Relaxed crystal structures

Ba10N5IBr4 (R-3m), relaxed in r2SCAN+rVV10:
{"group": "R-3m", "cell": {"a": 4.124, "c": 119.266}, "sites": [["Ba", "6c", 0, 0, 0.0536], ["Ba", "6c", 0, 0, 0.1439], ["Ba", "6c", 0, 0, 0.2553], ["Ba", "6c", 0, 0, 0.3456], ["Ba", "6c", 0, 0, 0.4528], ["N", "3a", 0, 0, 0], ["N", "6c", 0, 0, 0.2017], ["N", "6c", 0, 0, 0.3992], ["I", "3b", 0, 0, 0.5], ["Br", "6c", 0, 0, 0.0987], ["Br", "6c", 0, 0, 0.3004]]}

Zn4N2ICl (Pmn21), relaxed in r2SCAN+rVV10:
{"group": "Pmn2_1", "cell": {"a": 6.126, "b": 6.169, "c": 7.728}, "sites": [["Zn", "4b", 0.7474, 0.7586, 0], ["Zn", "2a", 0, 0.1202, 0.1859], ["Zn", "2a", 0, 0.6275, 0.3233], ["N", "2a", 0, 0.8222, 0.1252], ["N", "2a", 0, 0.3199, 0.3726], ["I", "2a", 0, 0.332, 0.8675], ["Cl", "2a", 0, 0.837, 0.5913]]}

CuB9N9I (P-6), relaxed in r2SCAN+rVV10:
{"group": "P-6", "cell": {"a": 4.33, "c": 13.729}, "sites": [["Cu", "1a", 0, 0, 0], ["B", "3k", 0, 0.3333, 0.5], ["B", "6l", 0, 0.6666, 0.2618], ["N", "3k", 0, 0.6667, 0.5], ["N", "6l", 0.3333, 0.0001, 0.2618], ["I", "1c", "1/3", "2/3", 0]]}

CuB9N9I (P-6), relaxed in r2SCAN:
{"group": "P-6", "cell": {"a": 4.332, "c": 14.509}, "sites": [["Cu", "1a", 0, 0, 0], ["B", "3k", 0, 0.3333, 0.5], ["B", "6l", 0, 0.6667, 0.2626], ["N", "3k", 0, 0.6667, 0.5], ["N", "6l", 0.3333, 0, 0.2626], ["I", "1c", "1/3", "2/3", 0]]}

CuB9N9I (P3), relaxed in r2SCAN+rVV10:
{"group": "P3", "cell": {"a": 4.329, "c": 13.655}, "sites": [["Cu", "1a", 0, 0, 0.036], ["I", "1b", "1/3", "2/3", 0.0159], ["N", "1a", 0, 0, 0.2721], ["N", "1b", "1/3", "2/3", 0.2769], ["N", "1c", "2/3", "1/3", 0.2735], ["B", "3d", 0.3337, -0.0003, 0.2742], ["B", "1a", 0, 0, 0.5139], ["B", "1b", "1/3", "2/3", 0.5139], ["B", "1c", "2/3", "1/3", 0.5139], ["N", "3d", 0.3333, 0, 0.5137], ["N", "1a", 0, 0, 0.7544], ["N", "1b", "1/3", "2/3", 0.7513], ["N", "1c", "2/3", "1/3", 0.7544], ["B", "3d", 0.3334, -0.0002, 0.7535]]}

CuB9N9I (P3), relaxed in r2SCAN+rVV10:
{"group": "P3", "cell": {"a": 4.328, "c": 13.58}, "sites": [["Cu", "1a", 0, 0, 0.022], ["I", "1b", "1/3", "2/3", -0.0059], ["N", "1a", 0, 0, 0.2489], ["N", "1b", "1/3", "2/3", 0.2547], ["N", "1c", "2/3", "1/3", 0.251], ["B", "3d", 0.3338, -0.0003, 0.2517], ["N", "3d", 0.3333, 0, 0.4913], ["B", "3d", 0.6666, 0, 0.4916], ["N", "3d", 0.6667, 0.0001, 0.7309], ["B", "1a", 0, 0, 0.7312], ["B", "1b", "1/3", "2/3", 0.7313], ["B", "1c", "2/3", "1/3", 0.7312]]}
